Relaxed structures from a DFT study of CH2N adsorbed on Al/Ir-terminated IrAl(110)

They can include metastable forms and reference structures, such as a clean host or a free molecule. Learned potentials proposed many of the starting structures, and made any amorphous part.

A slab (Al32CH2Ir32N), relaxed in rev-vdW-DF2 with the first 32 atoms held:
68
Lattice="10.4141 0 0 -3.4714 9.8185 0 0 0 22.5" pbc="T T F"
Ir 0.868 1.227 6
Al 3.471 1.227 6
Ir 6.075 1.227 6
Al 8.678 1.227 6
Al 0 3.682 6
Ir 2.603 3.682 6
Al 5.207 3.682 6
Ir 7.81 3.682 6
Ir -0.868 6.136 6
Al 1.736 6.136 6
Ir 4.339 6.136 6
Al 6.943 6.136 6
Al -1.736 8.591 6
Ir 0.868 8.591 6
Al 3.471 8.591 6
Ir 6.075 8.591 6
Al 0 0 8.126
Ir 2.603 0 8.126
Al 5.207 0 8.126
Ir 7.81 0 8.126
Ir -0.868 2.455 8.126
Al 1.736 2.455 8.126
Ir 4.339 2.455 8.126
Al 6.943 2.455 8.126
Al -1.736 4.909 8.126
Ir 0.868 4.909 8.126
Al 3.471 4.909 8.126
Ir 6.075 4.909 8.126
Ir -2.603 7.364 8.126
Al 0 7.364 8.126
Ir 2.603 7.364 8.126
Al 5.207 7.364 8.126
Ir 0.862 1.231 10.198
Al 3.476 1.226 10.238
Ir 6.085 1.214 10.193
Ir 2.579 3.684 10.215
Ir 7.824 3.674 10.194
Ir -0.826 6.126 10.238
Al 6.953 6.129 10.238
Ir 4.351 6.155 10.207
Ir 0.874 8.568 10.242
Ir 6.075 8.594 10.196
Al 8.682 1.219 10.265
Al -0.002 3.671 10.304
Al 5.212 3.674 10.279
Al 1.758 6.145 10.256
Al -1.748 8.596 10.285
Al 3.475 8.587 10.289
Ir 7.832 0 12.284
Ir 2.625 0.075 12.265
Ir 4.353 2.393 12.266
Ir 9.534 2.415 12.292
Ir 6.135 4.903 12.269
Ir 2.696 7.216 12.342
Ir 7.745 7.312 12.266
Ir 1.009 4.89 12.37
Al 6.935 2.442 12.521
Al 3.613 4.804 12.475
Al -1.697 4.881 12.457
Al -0.221 7.519 12.536
Al -3.441 9.79 12.517
Al 1.77 9.779 12.479
Al 1.739 2.452 12.557
Al 5.209 7.351 12.565
N 1.1 6.714 13.588
C 1.077 5.655 14.456
H 1.998 5.402 14.989
H 0.145 5.47 15.004

A slab (Al32CH2Ir32N), relaxed in rev-vdW-DF2 with the first 32 atoms held:
68
Lattice="10.4141 0 0 -3.4714 9.8185 0 0 0 22.5" pbc="T T F"
Ir 0.868 1.227 6
Al 3.471 1.227 6
Ir 6.075 1.227 6
Al 8.678 1.227 6
Al 0 3.682 6
Ir 2.603 3.682 6
Al 5.207 3.682 6
Ir 7.81 3.682 6
Ir -0.868 6.136 6
Al 1.736 6.136 6
Ir 4.339 6.136 6
Al 6.943 6.136 6
Al -1.736 8.591 6
Ir 0.868 8.591 6
Al 3.471 8.591 6
Ir 6.075 8.591 6
Al 0 0 8.126
Ir 2.603 0 8.126
Al 5.207 0 8.126
Ir 7.81 0 8.126
Ir -0.868 2.455 8.126
Al 1.736 2.455 8.126
Ir 4.339 2.455 8.126
Al 6.943 2.455 8.126
Al -1.736 4.909 8.126
Ir 0.868 4.909 8.126
Al 3.471 4.909 8.126
Ir 6.075 4.909 8.126
Ir -2.603 7.364 8.126
Al 0 7.364 8.126
Ir 2.603 7.364 8.126
Al 5.207 7.364 8.126
Ir 0.865 1.222 10.208
Ir 6.064 1.235 10.181
Ir 2.603 3.682 10.195
Ir 7.811 3.678 10.198
Ir 4.343 6.141 10.208
Ir -0.889 6.151 10.213
Ir 0.872 8.592 10.197
Al 3.474 1.237 10.263
Al 8.686 1.22 10.258
Al 0.002 3.684 10.269
Al 5.198 3.676 10.263
Al 1.734 6.134 10.269
Al 6.93 6.113 10.269
Al -1.718 8.611 10.269
Al 3.481 8.586 10.258
Ir 6.112 8.565 10.262
Ir 7.721 0.064 12.234
Ir 2.62 0.031 12.26
Ir 9.547 2.441 12.275
Ir 4.33 2.461 12.28
Ir 0.889 4.894 12.271
Ir 6.051 4.884 12.261
Ir -2.466 7.268 12.31
Ir 2.617 7.368 12.275
Al 5.185 0.011 12.546
Al 1.734 2.459 12.544
Al 6.925 2.472 12.546
Al -1.708 4.853 12.503
Al 3.466 4.909 12.544
Al 0.064 7.357 12.502
Al 10.384 0.023 12.58
Al 5.177 7.385 12.58
N 6.58 8.236 13.661
C 7.508 7.58 14.432
H 7.206 6.653 14.931
H -2.131 8.174 14.929
